Relaxed structures from a DFT study of an O vacancy near the interface of amorphous HfO2 on amorphous InGaZn4O7

They can include metastable forms and reference structures, such as a clean host or a free molecule. Learned potentials proposed many of the starting structures, and made any amorphous part.

A periodic cell (Ga11Hf40In11O157Zn44), relaxed in r2SCAN:
263
Lattice="11 0 0 0 11 0 0 0 26.5684" pbc="T T T"
O 4.335 8.622 0.112
O 2.932 6.466 0.641
O 10.944 7.106 0.564
In 1.701 2.488 0.823
O 9.709 9.499 0.849
O 6.748 8.952 0.886
Zn 7.332 7.081 1.122
Zn 0.133 10.825 1.07
Zn 5.636 1.728 1.225
O 1.349 4.44 1.446
O 6.174 5.498 1.36
Zn 2.798 8.345 1.44
O 1.812 9.944 1.543
O 5.117 10.902 1.543
In 7.954 10.465 1.609
Zn 4.43 6.051 1.939
O 0.123 1.622 2.03
Zn 10.184 7.948 2.184
Zn 3.292 10.968 2.242
O 2.844 1.864 2.451
O 5.687 2.959 2.649
O 8.989 4.05 2.644
Zn 5.481 9.106 2.552
Zn 7.021 4.301 2.667
O 8.452 7.184 2.761
O 8.566 0.882 2.928
Ga 9.611 2.379 2.861
O 4.171 7.778 2.857
Zn 1.548 5.121 3.21
O 3.569 5.364 3.586
O 0.189 6.487 3.647
O 6.975 9.834 3.6
In 3.919 3.207 3.728
Zn 1.201 1.768 3.765
O 10.227 9.153 3.888
O 4.076 10.498 4.026
In 9.134 5.66 4.116
Zn 9.695 0.04 4.417
Zn 5.838 0.215 4.426
O 1.878 3.514 4.433
Zn 8.19 8.578 4.391
O 10.263 1.983 4.621
O 7.17 4.836 4.59
Ga 3.632 6.997 4.634
O 2.224 8.34 4.606
Ga 0.421 7.987 4.741
O 1.471 0.305 5.104
O 5.099 2.049 5.087
Ga 2.817 10 5.208
Zn 6.476 3.33 5.497
O 8.326 7.149 5.658
O 5.124 7.381 5.658
Zn 1.154 4.656 5.898
O 10.147 4.968 5.874
Zn 6.581 6.116 6.059
O 8.904 10.451 6.08
Zn 9.679 3.074 6.17
O 2.487 6.093 6.227
O 6.043 10.85 6.422
Ga 1.22 1.333 6.618
O 0.14 7.952 6.561
Zn 5.428 8.966 6.728
Zn 4.702 1.297 6.808
O 7.854 2.438 6.76
O 5.43 4.518 6.869
O 3.372 9.463 6.923
Ga 7.722 0.523 6.968
O 0.588 3.013 6.968
In 9.535 6.583 7.324
Zn 10.225 9.604 7.28
O 2.892 1.129 7.45
Zn 3.784 5.303 7.492
Zn 2.059 7.693 7.52
O 0.138 0.311 7.711
O 7.704 5.526 7.986
O 6.397 8.346 8.344
In 6.647 3.667 8.429
O 5.287 2.042 8.524
Ga 2.712 10.472 8.489
Zn 0.714 3.907 8.74
O 10.746 5.587 8.744
O 9.442 8.435 8.715
O 7.739 0.292 8.776
O 3.548 6.907 8.83
O 1.525 9.091 8.848
O 2.678 4.17 8.896
Zn 3.351 2.363 9.215
Ga 0.276 0.946 9.442
Zn 4.675 8.379 9.436
In 6.784 6.481 9.591
O 4.242 10.27 9.619
Zn 5.778 0.574 9.663
O 10.723 2.622 9.823
In 7.748 9.365 9.795
O 2.072 0.787 9.864
O 5.399 4.916 10.037
In 10.973 8.962 10.271
O 7.407 3.127 10.425
O 10.142 10.906 10.403
Zn 8.31 1.361 10.453
In 3.343 5.534 10.453
Ga 10.32 5.929 10.473
O 6.088 8.014 10.85
O 8.467 6.138 10.879
O 4.109 2.113 11.052
O 0.56 7.141 11.073
O 6.941 10.996 11.121
Zn 5.605 3.373 11.368
O 8.973 8.882 11.493
In 3.348 10.997 11.544
Zn 8.446 4.287 11.639
O 10.445 4.566 11.734
Zn 10.792 2.636 11.779
O 1.604 9.815 11.943
O 2.317 4.612 12.077
O 3.732 6.921 12.089
Zn 2.075 7.971 12.167
O 9.112 1.606 12.32
Zn 9.457 10.629 12.264
Zn 2.763 2.682 12.397
Zn 8.322 7.405 12.535
Ga 5.196 7.969 12.553
O 4.739 9.756 12.601
O 1.039 1.831 12.981
Zn 6.407 10.794 12.967
Zn 0.594 5.451 13.076
O 5.154 4.027 13.174
O 6.569 7.058 13.416
O 3.727 0.953 13.476
O 8.185 4.114 13.56
Zn 3.491 5.124 13.631
Zn 1.06 10.873 13.697
O 6.55 1.629 13.806
O 1.404 7.125 13.773
Ga 8.282 2.28 13.877
O 9.552 6.677 13.877
O 10.219 9.978 13.915
Zn 6.487 5.118 13.959
Zn 10.754 8.121 14.341
O 7.18 9.61 14.324
O 2.956 3.22 14.398
O 10.938 4.271 14.634
Zn 4.09 10.274 14.609
Hf 4.811 2.253 14.693
O 4.533 8.226 14.742
O 2.19 9.741 14.89
Hf 1.141 2.695 14.991
O 9.316 1.537 15.208
Hf 9.268 5.256 15.312
Hf 2.594 7.728 15.409
Hf 8.768 10.32 15.425
O 3.106 5.767 15.452
Hf 6.524 7.868 15.538
O 0.977 0.865 15.629
O 7.247 5.908 15.604
O 4.769 0.703 16.037
O 5.086 3.781 16.062
O 8.478 8.349 16.149
O 8.169 3.767 16.223
O 0.653 7.934 16.158
O 7.55 0.456 16.598
O 10.266 9.986 16.698
O 1.834 3.317 16.82
Hf 1.322 10.262 16.88
O 5.371 6.575 17.03
O 5.884 9.109 17.048
Hf 3.37 4.659 17.145
O 9.778 6.007 17.089
Hf 8.727 2.093 17.228
O 2.921 8.777 17.176
Hf 6.586 4.735 17.369
Hf 10.138 7.986 17.508
Hf 5.832 0.076 17.687
O 1.926 0.684 18.116
O 10.229 3.511 18.071
Hf 4.469 7.938 18.196
O 10.12 1.027 18.33
O 7.235 2.872 18.341
O 2.954 6.249 18.364
Hf 0.89 2.298 18.515
O 4.875 4.296 18.516
O 7.671 5.848 18.747
O 0.451 9.278 18.666
O 8.786 8.663 18.964
O 4.694 9.9 18.998
O 7.437 0.273 19.07
O 5.087 1.512 19.239
O 2.281 3.815 19.224
Hf 9.556 5.117 19.179
O 0.161 6.684 19.225
Hf 9.3 10.624 19.602
O 5.588 7.412 19.858
Hf 4.16 3.263 20.1
Hf 1.776 5.672 20.096
Hf 7.17 2.009 20.326
Hf 7.63 7.665 20.284
O 8.608 3.639 20.417
O 0.576 2.008 20.513
Hf 1.089 8.869 20.467
Hf 4.352 0.007 20.594
O 2.671 7.553 20.703
O 2.388 10.377 20.652
O 10.892 4.658 20.779
O 8.93 1.14 20.894
O 8.918 6.383 20.968
O 5.876 3.446 21.125
O 10.824 10.382 21.061
O 3.315 1.718 21.181
O 3.484 4.944 21.259
O 8.302 9.536 21.325
O 6.135 0.553 21.5
Hf 9.98 2.761 21.584
Hf 4.657 7.378 21.707
Hf 1.552 0.815 21.881
O 4.722 9.444 21.894
O 10.915 7.95 22.045
O 6.696 7.953 22.165
O 1.342 5.878 22.352
Hf 10.148 5.896 22.499
O 5.684 5.895 22.703
Hf 6.629 10.002 22.69
O 7.798 2.542 22.76
O 1.576 3.072 22.875
Hf 9.896 9.887 22.894
O 10.786 1.116 23.022
Hf 6.463 4.073 22.999
O 1.468 9.701 23
O 10.213 3.934 23.248
Hf 2.78 4.53 23.159
O 3.542 7.388 23.394
O 8.21 5.478 23.483
Hf 1.499 7.671 23.459
O 4.537 3.457 23.599
O 8.253 10.88 23.644
O 2.497 0.871 23.731
O 8.813 8.27 23.802
Hf 7.077 7.094 24.13
O 5.697 0.65 24.35
O 10.915 6.731 24.478
O 6.071 8.937 24.509
Hf 0.365 2.496 24.561
Hf 7.695 1.53 24.672
Hf 4.019 1.844 24.809
O 2.398 5.687 24.819
O 10.722 9.714 24.799
O 7.056 3.57 25.027
Zn 9.017 4.208 24.955
Hf 1.795 10.421 24.989
O 9.449 2.116 25.238
O 5.57 6.158 25.307
O 2.073 8.416 25.291
O 2.271 2.97 25.427
Hf 3.855 7.159 25.462
O 10.857 4.176 25.749
Hf 9.83 8.104 25.67
O 3.607 0.047 25.839
O 8.177 6.978 25.929
O 0.817 0.903 26.034
Hf 5.503 10.175 26.1
Zn 5.805 4.43 26.291
O 4.777 2.767 26.425
Hf 1.056 5.625 26.411
O 7.133 0.622 26.543

A periodic cell (Ga22Hf80In22O313Zn88, charge +2), relaxed in HSE06:
525
Lattice="11 11 0 -11 11 0 0 0 26.5684" pbc="T T T"
O -6.639 8.619 0.109
O 4.352 8.608 0.085
O -0.051 7.104 0.54
O 2.935 6.459 0.6
O 2.929 17.485 0.637
O -0.05 18.124 0.561
In 1.624 2.516 0.834
In 1.534 13.51 0.796
O -1.283 20.514 0.849
O -4.269 8.924 0.923
O 6.75 8.965 0.862
O -1.298 9.476 0.881
Zn 0.127 10.8 1.008
Zn -3.687 7.068 1.102
Zn -3.665 18.086 1.093
Zn 0.166 21.817 1.071
Zn 5.594 12.724 1.23
O -4.852 16.53 1.337
O 1.314 4.468 1.421
O -4.865 5.498 1.361
Zn -8.185 8.375 1.387
Zn 2.787 8.354 1.362
Zn -5.077 12.815 1.415
O 1.325 15.464 1.426
O 1.783 9.933 1.537
In -3.036 10.479 1.538
O 5.05 10.903 1.516
O -5.772 10.991 1.467
O -9.144 9.979 1.576
In 7.952 10.468 1.562
Zn 4.395 6.054 1.941
O 0.064 1.632 2.031
O -0.094 12.599 1.986
Zn 4.397 17.067 1.959
Zn -7.617 11.072 2.078
Zn -0.818 7.907 2.17
Zn 3.232 11.003 2.227
O -3.153 12.421 2.241
Zn -0.821 18.973 2.19
O 2.673 12.876 2.426
Zn 5.462 9.113 2.458
Zn -5.504 9.164 2.523
O -8.236 12.882 2.459
O 5.562 13.973 2.647
O -2.095 4.026 2.684
Zn -4.072 4.287 2.679
Ga -1.675 13.36 2.712
O -2.069 15.13 2.654
Zn -4.05 15.373 2.698
O -2.551 7.171 2.762
O 4.137 7.816 2.837
O -5.471 14.123 2.764
O -2.565 18.242 2.768
Ga -1.444 2.368 2.85
O -6.841 7.81 2.889
O 8.48 11.901 2.884
Zn 1.501 5.156 3.169
Zn 1.515 16.174 3.171
O -3.881 9.929 3.522
O 3.491 5.418 3.595
O 6.885 9.856 3.58
O 3.515 16.392 3.628
O 0.122 6.466 3.664
Zn 0.999 12.855 3.68
In 3.798 14.182 3.704
O 0.2 17.558 3.659
Zn 1.137 1.801 3.765
In -7.217 14.223 3.775
O -0.753 9.133 3.921
O -6.821 10.472 3.882
O -0.743 20.212 3.911
In -1.948 5.649 4.113
O 3.921 10.615 4.072
In -1.924 16.704 4.087
Zn -2.773 8.587 4.328
Zn -5.085 11.272 4.318
O 1.776 3.568 4.408
Zn 8.094 8.612 4.405
Zn 9.527 11.045 4.377
O 1.755 14.517 4.387
Zn 5.732 11.177 4.462
O -1.049 12.873 4.459
O -0.792 1.928 4.622
O -3.908 4.848 4.596
Ga 3.582 7.055 4.582
O 2.156 8.355 4.61
O -3.871 15.819 4.635
Ga 3.635 18.059 4.611
Zn -0.84 10.926 4.695
Ga 0.382 7.916 4.781
Ga 0.429 19.037 4.758
O 2.255 19.427 4.882
Ga -8.069 10.13 5.112
O 1.257 11.331 5.111
O -6.044 12.996 5.14
O 4.99 13.083 5.092
Ga 2.681 10.028 5.208
O -9.287 11.524 5.206
Zn -4.677 14.319 5.467
Zn 6.381 14.339 5.495
O -2.78 18.146 5.642
O -2.749 7.182 5.662
O -5.959 7.418 5.743
O 5.018 7.408 5.677
Zn 1.034 15.633 5.848
O -0.962 15.945 5.821
Zn 1.063 4.687 5.878
O -0.954 4.96 5.866
O 8.622 10.38 5.948
Zn -4.484 6.124 6.049
Zn -1.458 14.055 6.032
Zn -4.527 17.127 5.991
Zn -1.403 3.063 6.141
O 2.387 6.105 6.247
O -1.918 10.489 6.211
O -4.735 10.778 6.264
O 2.342 17.015 6.258
O 5.946 10.878 6.486
O -0.023 18.886 6.533
O 0.077 7.904 6.591
Ga 1.035 1.304 6.678
Zn -5.391 8.966 6.748
Ga 1.183 12.363 6.663
Zn 5.295 8.995 6.757
Zn -6.235 11.982 6.762
Zn 4.638 12.334 6.823
O -3.227 13.434 6.769
O 7.774 13.439 6.758
O 3.221 9.517 6.929
O -7.322 10.241 6.852
O 0.434 13.993 6.914
O -5.629 15.53 6.88
O 5.372 15.543 6.88
O 0.528 3.019 6.952
Ga -3.187 11.526 6.973
Ga 7.642 11.536 7.008
Zn -1.07 20.515 7.094
In -1.548 6.574 7.317
In -1.6 17.504 7.278
Zn -0.722 9.549 7.44
O -0.295 0.316 7.475
Zn 3.729 5.359 7.465
O 2.831 12.173 7.483
Zn 3.727 16.33 7.482
Zn 1.974 7.669 7.561
Zn 1.74 18.376 7.595
O 0.235 11.275 7.796
O -3.368 5.565 8.008
O -3.345 16.484 8.044
O 6.271 8.353 8.352
O -8.965 12.037 8.428
O -5.864 12.943 8.403
In -4.422 14.633 8.386
In 6.577 14.717 8.423
O -4.739 8.387 8.471
Ga -8.267 10.282 8.454
Ga 2.571 10.48 8.512
O 5.256 13.076 8.523
O -1.756 19.393 8.599
O 1.446 20.043 8.64
Zn 0.689 3.943 8.706
O -0.325 5.582 8.719
Zn 0.624 14.916 8.691
O -0.238 16.676 8.701
O -1.634 8.404 8.792
O -3.353 11.281 8.779
O 8.004 11.281 8.782
O 3.422 17.907 8.774
O 2.643 4.216 8.87
O 3.479 6.92 8.851
O 1.405 9.077 8.883
O 2.581 15.185 8.93
Zn -7.635 13.47 9.148
Ga 0.109 0.925 9.152
Zn 3.261 13.399 9.215
Zn 4.588 8.384 9.491
Ga 0.233 11.964 9.5
In -4.224 6.523 9.634
Zn -5.258 11.533 9.596
In -4.266 17.465 9.606
Zn -6.43 8.28 9.707
In 7.547 9.414 9.743
O -6.895 10.257 9.711
O 4.088 10.256 9.656
O -0.131 2.563 9.79
O -0.33 13.644 9.816
In -3.289 9.38 9.878
O 2.021 11.812 9.931
Zn 5.42 11.75 9.888
O -5.662 15.883 10.01
O 5.34 16.002 10.049
In -0.234 19.86 9.986
In -0.099 8.952 10.351
O 10.6 10.829 10.448
O -0.928 10.925 10.41
Zn 8.081 12.401 10.438
O -3.669 14.111 10.386
O 7.33 14.201 10.409
In 3.285 16.585 10.44
In 3.306 5.548 10.451
Ga -0.71 5.921 10.452
Zn -2.738 12.355 10.486
Ga -0.698 16.936 10.452
O 6.04 7.988 10.849
O -2.539 6.143 10.884
O -2.543 17.136 10.858
O -4.766 8.061 10.957
O 6.759 11.027 11.034
O -7.041 13.045 10.966
O 4.122 13.117 11.013
O 0.488 18.241 10.988
O 0.526 7.113 11.07
O -4.143 11.047 11.126
O 8.882 8.966 11.347
Zn -5.46 14.36 11.346
Zn 5.54 14.474 11.371
Zn -2.552 4.297 11.627
O -7.261 7.384 11.575
O -2.016 8.922 11.552
In 3.222 10.928 11.596
Zn -2.565 15.285 11.606
Zn -0.216 2.573 11.727
O -0.559 4.519 11.667
In -7.41 10.993 11.696
O -0.517 15.6 11.704
Zn -0.228 13.662 11.783
O 1.498 9.775 11.964
O -9.187 10.034 11.987
O 2.333 4.607 12.067
O 3.707 6.934 12.058
Zn 9.585 10.626 12.142
O 2.431 15.698 12.144
Zn 1.996 19.136 12.06
Zn 2.026 7.929 12.173
O 9.061 12.559 12.194
Zn -1.492 10.66 12.321
O -1.897 12.628 12.335
Zn -8.258 13.684 12.435
Zn 2.769 13.672 12.41
Zn -2.706 7.412 12.54
Zn -2.67 18.47 12.488
Ga -5.814 7.992 12.633
Ga 5.163 7.953 12.592
O 4.692 9.738 12.59
O -6.107 9.81 12.775
Zn 6.363 10.778 12.932
O 1.022 1.876 12.994
Zn 0.551 5.423 13.048
Zn -4.451 10.833 13.04
O 1.026 12.847 12.966
O -5.833 15.012 13.149
Zn 0.604 16.486 13.091
O 5.13 15.01 13.21
O -4.447 7.002 13.422
O 6.587 7.055 13.38
O 3.716 11.945 13.426
O -2.822 4.063 13.526
O -7.196 12.049 13.49
O -2.789 15.139 13.528
Zn 3.479 5.109 13.639
Zn -9.893 10.907 13.695
O 1.479 18.185 13.663
O 1.394 7.081 13.778
Zn 1.046 10.854 13.762
O 6.527 12.605 13.767
Ga 8.264 13.233 13.806
Zn 3.466 15.96 13.828
O -1.423 17.705 13.823
O -0.751 20.974 13.825
O -1.456 6.638 13.858
O -4.375 12.658 13.868
Ga -2.657 13.326 13.926
Zn -4.484 16.126 13.923
Zn -4.496 5.074 13.971
O -0.774 9.964 13.969
O -3.736 9.567 14.336
O 7.198 9.601 14.259
Zn -0.211 19.136 14.298
O 2.981 3.239 14.425
Zn -0.261 8.073 14.36
O 2.906 14.13 14.429
O -0.061 4.254 14.613
O -6.468 8.094 14.645
Zn 4.097 10.252 14.616
O -0.057 15.309 14.615
O 4.554 8.182 14.692
Zn -6.862 10.305 14.684
Hf 4.799 13.214 14.696
Hf -6.13 13.301 14.711
O 2.221 9.706 14.874
O -8.743 9.765 14.913
Hf 1.165 2.714 15.001
Hf 1.055 13.653 15.008
O 9.289 12.493 15.131
O -1.559 12.629 15.227
Hf -1.728 5.22 15.309
Hf -1.719 16.308 15.309
Hf 2.598 7.706 15.396
Hf 8.787 10.325 15.352
Hf 2.595 18.722 15.38
O 3.125 5.762 15.46
Hf -4.439 7.828 15.532
Hf 6.539 7.869 15.517
Hf -2.19 10.265 15.494
O 3.026 16.745 15.523
O -3.731 5.869 15.603
O 1.005 11.807 15.616
O -10.013 11.875 15.601
O -3.735 16.921 15.582
O -6.19 11.721 16.023
O 4.785 11.663 16.008
O 5.046 14.755 16.047
O 0.674 7.928 16.149
O -5.884 14.821 16.058
O 0.659 18.909 16.095
O -2.505 19.355 16.102
O -2.83 3.726 16.193
O -2.483 8.31 16.16
O -2.801 14.804 16.21
O 7.573 11.419 16.573
O -3.396 11.486 16.565
O -0.697 20.98 16.592
O 1.837 3.326 16.826
O -0.708 9.952 16.785
O 1.784 14.282 16.807
Hf 1.355 10.221 16.904
Hf -9.654 10.277 16.859
O -5.582 6.582 17.007
O 5.403 6.578 17.023
O -5.127 9.121 16.962
O 5.896 9.102 17.02
O -1.199 5.969 17.064
O 2.962 8.759 17.142
O -1.188 17.035 17.095
Hf 3.379 4.659 17.158
O -8.068 8.739 17.153
Hf -2.236 13.131 17.228
Hf 8.735 13.061 17.2
Hf 3.335 15.611 17.2
Hf -4.403 4.705 17.358
Hf -4.398 15.745 17.369
Hf -0.862 19.028 17.457
Hf -0.796 7.92 17.55
Hf -5.13 11.078 17.669
Hf 5.864 11.062 17.681
O -0.765 3.468 18.036
O -9.046 11.697 18.079
O 1.921 11.67 18.116
O -0.755 14.528 18.067
Hf -6.502 7.924 18.167
Hf 4.498 7.932 18.183
O -0.866 0.997 18.298
O -0.866 12.041 18.325
O 7.257 13.841 18.315
O -3.76 13.868 18.311
O 2.975 6.249 18.363
O 2.999 17.237 18.384
Hf 0.899 2.286 18.512
Hf 0.888 13.288 18.517
O -6.114 15.281 18.508
O 4.895 15.273 18.499
O 0.426 20.324 18.609
O -3.311 5.796 18.715
O 0.566 9.185 18.67
O -3.308 16.856 18.741
O -6.268 9.886 18.946
O -2.2 19.662 18.936
O -2.17 8.634 18.952
O 4.717 9.897 18.979
O -3.551 11.256 19.036
O 7.46 11.264 19.05
O 2.295 3.807 19.208
Hf -1.438 5.067 19.164
O 0.154 6.607 19.179
O -5.905 12.494 19.206
O 5.111 12.503 19.225
O 2.323 14.817 19.175
Hf -1.428 16.137 19.185
O 0.24 17.769 19.279
Hf -1.7 10.612 19.58
Hf 9.325 10.614 19.593
O -5.38 7.415 19.835
O 5.615 7.422 19.847
Hf 1.787 5.657 20.089
Hf -6.836 14.234 20.084
Hf 4.197 14.259 20.101
Hf 1.811 16.673 20.106
Hf -3.338 7.658 20.279
Hf 7.655 7.674 20.277
Hf -3.829 13 20.306
Hf 7.198 12.991 20.317
O -2.36 3.593 20.399
O -2.379 14.65 20.365
Hf 1.073 19.808 20.398
O 0.606 1.968 20.505
Hf 1.142 8.893 20.506
Hf -6.643 10.974 20.549
O 0.583 13.042 20.512
O -8.606 10.324 20.606
Hf 4.38 11.008 20.578
O 2.687 7.54 20.704
O 2.418 10.401 20.662
O 2.687 18.543 20.707
O -0.089 4.624 20.761
O -2.062 12.138 20.842
O -0.09 15.675 20.76
O -2.065 6.349 20.939
O 8.953 12.113 20.886
O -2.044 17.397 20.948
O -0.171 10.382 21.03
O -0.153 21.334 21.042
O -5.129 14.419 21.108
O 5.911 14.439 21.107
O 3.493 4.917 21.232
O -7.674 12.673 21.156
O 3.344 12.723 21.161
O 3.513 15.939 21.24
O -2.682 9.51 21.278
O 8.32 9.523 21.308
O -4.859 11.528 21.444
O 6.154 11.544 21.483
Hf -0.983 2.724 21.576
Hf -1.05 13.762 21.568
Hf -6.319 7.369 21.686
Hf 4.685 7.38 21.694
O -6.264 9.428 21.855
O 4.744 9.442 21.874
Hf -9.415 11.751 21.87
Hf 1.567 11.852 21.857
O -0.069 7.926 22.028
O -4.285 7.945 22.144
O -0.053 18.954 22.051
O 6.715 7.953 22.158
O 1.356 5.864 22.326
O 1.371 16.881 22.349
Hf -0.834 5.863 22.467
Hf -0.817 16.903 22.486
O -5.293 5.886 22.686
O 5.712 5.884 22.668
Hf -4.372 9.998 22.661
Hf 6.635 10.001 22.688
O 7.803 13.518 22.746
O -3.163 13.555 22.666
O 1.609 3.095 22.891
Hf -1.084 9.857 22.863
O 1.643 14.089 22.877
Hf -1.095 20.875 22.875
O -0.183 1.1 22.988
O -9.467 9.717 22.997
O 1.459 9.671 22.969
O -0.188 12.132 22.983
Hf -4.513 15.064 22.973
Hf 6.494 15.065 22.989
Hf 2.825 4.534 23.136
O -0.765 3.914 23.221
O -0.742 14.939 23.218
Hf 2.831 15.555 23.151
O 3.56 7.37 23.371
Hf 1.513 7.639 23.445
O 3.567 18.361 23.378
Hf 1.535 18.688 23.441
O -2.766 5.47 23.46
O -2.718 10.884 23.526
O -2.755 16.481 23.457
O 8.267 10.861 23.635
O -6.438 14.461 23.618
O 4.563 14.453 23.591
O 2.481 11.867 23.71
O -2.17 8.267 23.785
O -8.524 11.915 23.753
O -2.157 19.259 23.786
Hf -3.905 7.083 24.106
Hf -3.893 18.084 24.109
O -5.3 11.638 24.269
O 5.712 11.627 24.327
Hf 0.433 2.462 24.538
O -0.072 6.715 24.471
O -4.929 8.912 24.468
O 6.08 8.921 24.492
Hf 0.401 13.494 24.514
O -0.043 17.73 24.482
Hf -3.276 12.482 24.621
Hf 7.711 12.522 24.657
O 2.414 5.692 24.785
O -0.273 9.708 24.786
Hf 4.013 12.846 24.8
O 2.439 16.677 24.826
O -0.243 20.698 24.771
Zn -1.937 4.162 24.917
Hf 1.796 10.41 24.949
Hf -6.932 12.856 24.864
Zn -1.948 15.171 24.915
Hf -9.172 10.43 24.977
O -3.897 14.549 24.961
O 7.096 14.566 25.007
O -1.517 2.094 25.183
O -1.527 13.123 25.164
O 5.593 6.138 25.274
O -5.411 6.154 25.287
O 2.096 8.41 25.261
O 2.11 19.417 25.273
Hf 3.884 7.147 25.431
O 2.288 13.93 25.449
O 2.343 2.953 25.493
Hf -7.119 7.163 25.452
Hf -1.167 8.096 25.648
O -0.082 4.133 25.72
O -0.096 15.154 25.739
Hf -1.145 19.106 25.653
O -7.362 11.034 25.817
O 3.611 11.024 25.783
O -2.819 6.988 25.914
O -2.806 17.995 25.914
O 0.836 0.896 26.04
O 0.813 11.89 26.014
Hf -5.449 10.171 26.053
Hf 5.503 10.178 26.062
O -3.7 11.334 26.269
Zn -5.138 15.409 26.258
Zn 5.827 15.429 26.263
Hf 1.065 5.633 26.364
O -5.991 13.65 26.447
O 4.837 13.747 26.377
Hf 1.063 16.651 26.378
O 7.125 11.611 26.526
